Relaxed surfaces of GeAl2Li2Te6 (I-42d)

Miller indices refer to the conventional cell with roughly a = 6.4 Å, c = 33.5 Å. A slab's termination, or an adsorbate's site, needn't be the most stable one. Unless it was free, the lattice is the bulk crystal's, which may come from another functional.

A (105) slab with H added as an adsorbate (Al16Ge8HLi16Te48, net moment 1 μB), relaxed in r2SCAN+rVV10 with the first 57 atoms held:
89
Lattice="6.3063 0 0 0 46.1329 0 0 0 23.6055" pbc="T T F"
Te 1.926 42.366 6.011
Te 1.64 39.603 6.282
Li 5.57 43.152 6.279
Te 5.028 12.121 6.457
Te 4.549 14.919 6.538
Te 4.965 8.228 6.691
Te 1.647 35.139 6.744
Te 1.689 30.809 6.913
Te 1.196 22.187 7.219
Ge 2.928 1.448 7.339
Ge 5.965 24.572 7.26
Te 4.921 3.372 7.378
Al 3.509 10.08 7.355
Te 1.76 26.316 7.383
Li 0.281 28.575 7.444
Al 0.565 32.924 7.424
Li 3.608 5.745 7.563
Te 4.628 45.329 7.751
Te 1.447 17.924 7.887
Al 3.238 43.209 8.182
Te 4.895 41.193 8.311
Te 1.692 13.892 8.352
Al 6.22 15.8 8.447
Al 0.303 20.141 8.387
Te 4.652 37.124 8.421
Al 3.105 39.306 8.41
Ge 0 11.971 8.826
Ge 3.153 35.037 8.826
Te 1.705 10.009 9.102
Te 4.858 33.075 9.102
Li 0 7.898 9.332
Li 3.153 30.964 9.332
Te 1.577 5.673 9.394
Li 2.737 22.556 9.41
Te 4.73 28.739 9.394
Al 0 3.566 9.596
Al 3.153 26.632 9.596
Te 1.448 1.369 9.651
Te 4.601 24.436 9.651
Te 4.765 20.528 10.184
Te 1.611 43.595 10.184
Li 3.153 18.353 10.483
Li 0 41.42 10.483
Li 3.153 13.888 10.622
Te 4.718 16.121 10.553
Li 0 36.955 10.622
Te 1.565 39.187 10.553
Te 4.765 11.713 10.921
Te 1.611 34.78 10.921
Al 3.153 5.609 11.509
Te 4.601 7.806 11.454
Al 0 28.676 11.509
Te 1.448 30.872 11.454
Te 4.73 3.502 11.712
Te 1.577 26.569 11.712
Li 3.153 1.278 11.773
Li 0 24.344 11.773
Li 5.91 32.761 11.697
Te 4.776 45.24 11.838
Te 1.606 22.163 12.03
Ge 3.191 43.192 12.25
Ge 0.014 20.072 12.344
Al 6.248 15.934 12.695
Te 1.553 18.05 12.72
Al 3.504 35.023 12.681
Al 3.077 39.183 12.69
Te 1.751 14.073 12.801
Te 4.773 41.2 12.763
Al 0.086 12.076 12.919
Te 4.799 37.151 13.035
Te 1.512 9.973 13.324
Al 0.467 45.367 13.464
Al 3.686 22.275 13.618
Li 0.249 3.666 13.677
Te 1.776 5.894 13.736
Ge 6.121 7.777 13.739
Li 3.453 26.655 13.654
Te 4.917 28.91 13.724
Ge 2.79 30.644 13.851
Te 4.333 32.976 13.893
Te 1.589 1.373 14.034
Te 4.81 24.376 14.18
Te 1.65 43.25 14.324
Te 4.747 20.044 14.363
Te 1.483 39.313 14.742
Te 4.801 15.642 14.835
H 1.441 37.648 14.836
Li 2.397 12.147 14.854
Te 5.079 12.878 15.102
